Relaxed crystal structures

Ag2B2Te3Se (C2), relaxed in r2SCAN:
{"group": "C2", "cell": {"a": 11.857, "b": 6.167, "c": 5.965, "beta": 123.16}, "sites": [["Ag", "4c", 0.1123, 0, 0.8383], ["B", "4c", 0.1203, 0.4643, 0.3527], ["Se", "2a", 0, 0.2919, 0], ["Te", "2b", 0, 0.6396, 0.5], ["Te", "4c", 0.2392, 0.7337, 0.3008]]}
